Relaxed surfaces of HfMoC2 (P63/mmc)

Miller indices refer to the conventional cell with roughly a = 3.1 Å, c = 10.6 Å. A slab's termination, or an adsorbate's site, needn't be the most stable one. Unless it was free, the lattice is the bulk crystal's, which may come from another functional.

A (10-10) slab (16 C, 8 Hf and 8 Mo atoms), relaxed in r2SCAN:
32
Lattice="3.1255 0 0 0 10.5762 0 0 0 26.7292" pbc="T T F"
Mo 1.563 7.932 7.771
C 0 6.635 8.404
C 0 9.229 8.404
Hf 1.563 5.296 9.325
Hf 1.563 10.568 9.325
C 0 1.366 10.164
C 0 3.922 10.164
Mo 0 7.932 10.25
Mo 1.563 2.644 11.042
C 1.563 6.644 11.093
C 1.563 9.221 11.093
Hf 0 0.024 12.017
Hf 0 5.264 12.017
C 1.563 1.38 12.901
C 1.563 3.908 12.901
Mo 1.563 7.932 12.921
Mo 0 2.644 13.808
C 0 6.668 13.828
C 0 9.196 13.828
Hf 1.563 5.312 14.712
Hf 1.563 10.552 14.712
C 0 1.356 15.636
C 0 3.933 15.636
Mo 0 7.932 15.687
Mo 1.563 2.644 16.479
C 1.563 6.655 16.565
C 1.563 9.21 16.565
Hf 0 0.008 17.405
Hf 0 5.28 17.405
C 1.563 1.347 18.325
C 1.563 3.941 18.325
Mo 0 2.644 18.958

A (10-12) slab (20 C, 10 Hf and 10 Mo atoms), relaxed in r2SCAN:
40
Lattice="3.1255 0 0 0 11.8811 0 0 0 27.4967" pbc="T T F"
C 0 6.96 7.637
C 1.563 3.839 8.64
Mo 0 5.422 8.689
Hf 1.563 8.065 8.781
Hf 0 2.311 8.931
C 1.563 0.495 9.094
Mo 0 11.067 9.495
C 1.563 6.158 9.972
C 0 8.994 10.236
Mo 1.563 4.153 10.996
C 0 2.644 11.131
Hf 0 6.992 11.332
Hf 1.563 1.051 11.364
C 0 11.266 11.521
Mo 1.563 9.691 11.712
C 0 4.902 12.341
C 1.563 7.775 12.766
Mo 0 2.942 13.352
C 1.563 1.41 13.582
Hf 1.563 5.715 13.748
Hf 0 11.655 13.748
C 1.563 10.019 13.915
Mo 0 8.487 14.144
C 1.563 3.655 14.731
C 0 6.528 15.156
Mo 1.563 1.739 15.785
C 0 0.164 15.976
Hf 1.563 10.378 16.133
Hf 0 4.438 16.165
C 0 8.786 16.366
Mo 1.563 7.276 16.501
C 0 2.435 17.261
C 1.563 5.271 17.525
Mo 0 0.363 18.002
C 1.563 10.934 18.403
Hf 0 9.118 18.565
Hf 1.563 3.365 18.716
Mo 0 6.007 18.807
C 1.563 7.59 18.857
C 0 4.469 19.859

A (10-11) slab (16 C, 8 Hf and 8 Mo atoms), relaxed in r2SCAN with the first 15 atoms held:
32
Lattice="3.1255 0 0 1.5627 10.917 0 0 0 26.4852" pbc="T T F"
Mo 3.125 0.772 11.119
Hf 3.125 8.904 11.337
Mo 1.563 6.119 11.556
C 3.125 4.665 12.115
Hf 1.563 3.11 12.648
C 1.563 10.012 12.552
C 3.125 7.125 12.744
C 3.125 1.554 13.181
Mo 1.563 0.101 13.741
Hf 1.563 8.233 13.959
Mo 3.125 5.447 14.178
C 1.563 3.994 14.737
C 3.125 9.341 15.174
Hf 3.125 2.439 15.27
C 1.563 6.454 15.367
C 3.125 8.138 7.723
Hf 1.563 9.455 8.701
Mo 3.125 6.84 9.062
C 1.563 5.29 9.369
C 3.125 10.639 9.872
Hf 3.125 3.825 10.021
C 1.563 7.823 10.17
C 1.563 2.226 10.556
C 1.563 0.911 15.839
Mo 1.563 10.382 16.337
Mo 1.563 4.677 16.645
Hf 3.125 7.586 16.637
C 3.125 3.45 17.349
C 1.563 8.687 17.799
Hf 1.563 1.811 17.868
C 3.125 0.309 18.446
Mo 3.125 9.809 18.73

A (10-13) slab (40 C, 20 Hf and 20 Mo atoms), relaxed in r2SCAN:
80
Lattice="6.2509 0 0 1.5627 13.3339 0 0 0 25.7346" pbc="T T F"
Hf 1.563 13.331 7.617
C 4.688 10.701 8.132
C 1.565 11.248 8.097
C 3.125 4.074 8.413
C 6.251 4.125 8.465
Mo 1.527 2.73 8.629
Mo 4.723 2.733 8.628
Hf 1.566 5.899 8.611
Hf 4.687 5.929 8.591
C 3.094 7.506 8.603
C 6.284 7.501 8.599
Mo 1.566 9.037 8.855
Mo 4.689 9.041 8.91
C 1.553 0.562 8.959
C 4.698 0.564 8.958
Hf 3.163 11.688 9.527
Hf 6.215 11.687 9.526
C 3.106 9.482 10.29
C 6.271 9.48 10.288
Mo 3.126 0.959 10.488
Mo 6.25 1.002 10.55
C 1.56 2.58 10.629
C 4.692 2.581 10.627
Hf 3.127 4.242 10.767
Hf 6.249 4.256 10.788
C 1.565 5.85 10.818
C 4.686 5.855 10.803
Mo 3.12 7.363 10.927
Mo 6.257 7.366 10.927
C 1.562 12.235 11.157
C 4.689 12.231 11.151
Hf 4.688 10.046 11.788
Hf 1.563 10.067 11.78
C 1.56 7.841 12.402
C 4.691 7.837 12.402
C 3.125 0.897 12.708
C 6.251 0.895 12.739
Mo 3.123 12.686 12.675
Mo 6.253 12.683 12.677
Hf 1.563 2.546 12.867
Hf 4.688 2.546 12.867
C 3.125 4.197 12.996
C 6.251 4.195 13.027
Mo 1.565 5.74 13.06
Mo 4.686 5.743 13.058
C 3.128 10.585 13.332
C 6.248 10.589 13.333
Hf 6.251 8.38 13.947
Hf 3.125 8.359 13.955
C 3.126 6.191 14.578
C 6.25 6.195 14.583
Mo 1.569 11.063 14.808
Mo 4.682 11.06 14.808
Hf 3.127 0.836 14.947
C 3.123 12.576 14.916
C 6.253 12.571 14.932
Hf 6.249 0.85 14.967
C 1.566 2.512 15.106
C 4.685 2.511 15.108
Mo 3.126 4.09 15.184
Mo 6.25 4.133 15.247
C 1.582 8.944 15.445
C 4.668 8.946 15.447
Hf 1.525 6.738 16.208
Hf 4.724 6.739 16.209
C 1.573 4.53 16.775
C 4.678 4.528 16.777
Mo 6.25 9.385 16.824
Mo 3.122 9.389 16.879
Mo 1.598 2.362 17.106
Mo 4.654 2.36 17.107
C 1.594 10.92 17.132
C 4.655 10.925 17.136
Hf 3.122 12.527 17.124
Hf 6.252 12.497 17.143
C 3.125 0.967 17.269
C 6.252 1.018 17.322
C 3.124 7.178 17.638
C 6.251 7.725 17.603
Hf 3.125 5.095 18.117

A (20-23) slab (36 C, 18 Hf and 18 Mo atoms), relaxed in r2SCAN with the first 27 atoms held:
72
Lattice="3.1255 0 0 1.5627 22.6574 0 0 0 27.8114" pbc="T T F"
C 3.125 15.447 11.678
Hf 1.563 13.84 12.027
C 3.125 12.234 12.377
Mo 1.563 5.142 12.554
C 3.125 17.817 12.588
Hf 3.125 7.933 12.659
C 1.563 20.707 12.731
Mo 1.563 10.725 12.764
C 3.125 3.633 12.941
Hf 1.563 2.027 13.291
C 3.125 0.42 13.641
Mo 3.125 15.985 13.817
C 3.125 6.003 13.851
Hf 1.563 18.777 13.923
C 1.563 8.893 13.994
Mo 3.125 21.569 14.028
C 1.563 14.477 14.205
Hf 3.125 12.87 14.554
C 1.563 11.264 14.904
Mo 3.125 4.172 15.081
C 1.563 16.847 15.115
Hf 1.563 6.963 15.186
Mo 3.125 9.755 15.291
C 3.125 19.737 15.258
C 1.563 2.663 15.468
Hf 3.125 1.057 15.818
C 3.125 22.107 16.167
Mo 1.563 6.902 7.719
C 3.125 19.354 7.71
C 3.125 5.462 7.854
Hf 1.563 3.912 8.274
C 3.125 2.226 8.612
Hf 1.563 20.572 8.737
C 3.125 7.915 8.767
Mo 3.125 17.936 8.92
C 1.563 16.358 9.042
Mo 1.563 0.928 9.153
Hf 3.125 14.875 9.508
C 1.563 13.081 9.835
Mo 3.125 6.075 10.036
Hf 1.563 8.886 10.043
C 1.563 18.804 10.117
C 3.125 21.638 10.092
C 1.563 4.582 10.387
Mo 3.125 11.82 10.379
Hf 3.125 3.014 10.799
C 1.563 1.384 11.127
C 1.563 6.997 11.28
C 3.125 9.861 11.41
Mo 1.563 16.925 11.352
Hf 3.125 19.779 11.387
Mo 1.563 22.498 11.488
Mo 1.563 14.984 16.448
Hf 3.125 17.769 16.419
C 1.563 5.043 16.473
C 3.125 7.88 16.483
Mo 1.563 20.625 16.488
C 3.125 13.488 16.782
Hf 1.563 11.844 17.087
Mo 1.563 3.079 17.465
C 3.125 10.309 17.545
Mo 1.563 8.746 17.681
C 1.563 18.76 17.696
Hf 3.125 6.11 17.842
C 3.125 15.904 17.754
C 3.125 1.819 18.008
Hf 1.563 0.022 18.337
C 1.563 21.195 18.807
C 1.563 7.308 18.88
Mo 3.125 19.616 18.915
Hf 1.563 16.979 19.001
C 3.125 18.201 20.108

A (20-21) slab (32 C, 16 Hf and 16 Mo atoms), relaxed in r2SCAN with the first 28 atoms held:
64
Lattice="3.1255 0 0 1.5627 21.3248 0 0 0 27.5919" pbc="T T F"
Mo 3.125 17.901 11.527
Hf 3.125 4.558 11.639
Mo 1.563 12.541 11.751
C 1.563 0.562 12.037
Hf 3.125 9.804 12.31
C 1.563 16.527 12.261
C 1.563 3.08 12.36
C 1.563 19.045 12.583
Mo 1.563 7.066 12.87
Hf 3.125 15.049 12.982
Mo 3.125 1.706 13.093
C 1.563 11.053 13.38
C 3.125 5.693 13.603
C 1.563 13.571 13.702
Hf 3.125 20.294 13.653
C 3.125 8.211 13.926
Mo 1.563 17.557 14.212
Hf 1.563 4.215 14.324
Mo 3.125 12.197 14.436
C 3.125 0.218 14.722
C 3.125 16.183 14.946
C 3.125 2.737 15.044
Hf 1.563 9.46 14.995
C 3.125 18.702 15.268
Mo 3.125 6.723 15.555
Hf 1.563 14.705 15.666
Mo 1.563 1.363 15.778
C 3.125 10.709 16.065
Mo 1.563 7.688 7.77
C 3.125 6.302 8.224
C 3.125 8.91 8.555
Hf 1.563 4.875 8.98
Mo 1.563 18.177 9.096
Hf 1.563 10.131 9.642
C 3.125 16.813 9.556
C 3.125 3.308 9.696
C 3.125 19.403 9.88
Mo 3.125 7.381 10.205
Hf 1.563 15.386 10.331
Mo 1.563 2.175 10.548
C 3.125 11.38 10.676
C 1.563 6.007 10.882
Hf 1.563 20.62 10.918
C 3.125 13.917 11.011
C 1.563 8.561 11.212
C 1.563 5.339 16.299
Hf 1.563 19.915 16.316
C 3.125 13.246 16.416
C 1.563 7.881 16.621
Hf 3.125 3.835 17.015
Mo 3.125 17.228 16.984
Mo 1.563 11.865 17.081
C 3.125 21.157 17.35
Hf 3.125 9.127 17.65
C 1.563 15.845 17.677
C 1.563 2.448 17.845
C 1.563 18.407 18.045
Mo 3.125 0.96 18.327
Hf 3.125 14.365 18.339
C 1.563 10.334 18.739
Hf 3.125 19.745 19.022
C 1.563 12.916 19.075
Mo 3.125 11.541 19.531
C 1.563 21.182 19.827

A (11-28) slab (44 C, 22 Hf and 22 Mo atoms), relaxed in r2SCAN:
88
Lattice="5.4135 0 0 0 16.3753 0 0 0 25.1734" pbc="T T F"
C 0.934 4.705 7.509
C 4.48 12.893 7.509
C 0.825 0.865 7.559
Hf 0.064 7.058 7.608
C 4.589 9.053 7.559
Hf 5.349 15.246 7.608
Mo 1.646 2.848 7.8
Mo 3.768 11.036 7.8
C 3.482 3.418 8.467
C 1.811 7.754 8.529
C 1.931 11.606 8.467
C 3.602 15.942 8.529
Hf 2.632 5.662 8.601
Hf 2.782 13.849 8.601
Mo 4.481 1.536 8.693
Mo 0.933 9.724 8.693
Mo 1.821 0.354 9.519
Hf 5.32 4.466 9.502
C 4.5 6.564 9.504
Mo 3.593 8.541 9.519
Hf 0.093 12.653 9.502
C 0.914 14.752 9.504
C 0.855 2.408 9.593
C 4.559 10.596 9.593
C 3.606 1.166 10.565
Hf 2.663 3.264 10.611
C 1.79 5.352 10.581
Mo 0.913 7.347 10.574
C 1.808 9.354 10.565
Hf 2.751 11.452 10.611
C 3.623 13.54 10.581
Mo 4.501 15.534 10.574
C 4.499 8.165 11.505
C 0.914 16.352 11.505
Hf 5.392 2.062 11.588
C 4.5 4.15 11.618
Mo 3.61 6.155 11.554
Hf 0.022 10.25 11.588
C 0.914 12.337 11.618
Mo 1.804 14.343 11.554
C 1.803 6.966 12.53
C 3.61 15.154 12.53
Hf 2.707 0.865 12.587
C 1.803 2.952 12.643
Mo 0.893 4.959 12.587
Hf 2.707 9.053 12.587
C 3.61 11.14 12.643
Mo 4.52 13.147 12.587
Mo 3.61 3.763 13.62
C 4.5 5.769 13.556
Hf 5.392 7.856 13.585
Mo 1.804 11.951 13.62
C 0.914 13.956 13.556
Hf 0.022 16.044 13.585
C 4.499 1.754 13.668
C 0.914 9.941 13.668
C 1.808 0.565 14.608
Mo 0.913 2.572 14.599
C 1.79 4.566 14.592
Hf 2.663 6.654 14.562
C 3.606 8.752 14.608
Mo 4.501 10.759 14.599
C 3.623 12.754 14.592
Hf 2.751 14.842 14.562
C 0.855 7.51 15.581
C 4.559 15.698 15.581
Mo 3.593 1.377 15.654
C 4.5 3.354 15.67
Hf 5.32 5.453 15.671
Mo 1.821 9.565 15.654
C 0.914 11.542 15.67
Hf 0.093 13.64 15.671
Mo 0.933 0.194 16.48
Mo 4.481 8.382 16.48
C 1.811 2.164 16.644
Hf 2.632 4.257 16.573
C 3.602 10.352 16.644
Hf 2.782 12.444 16.573
C 3.482 6.5 16.706
C 1.931 14.688 16.706
Mo 1.646 7.07 17.373
Mo 3.768 15.258 17.373
C 4.589 0.865 17.615
Hf 0.064 2.86 17.566
C 0.825 9.053 17.615
Hf 5.349 11.048 17.566
C 0.934 5.213 17.664
C 4.48 13.401 17.664
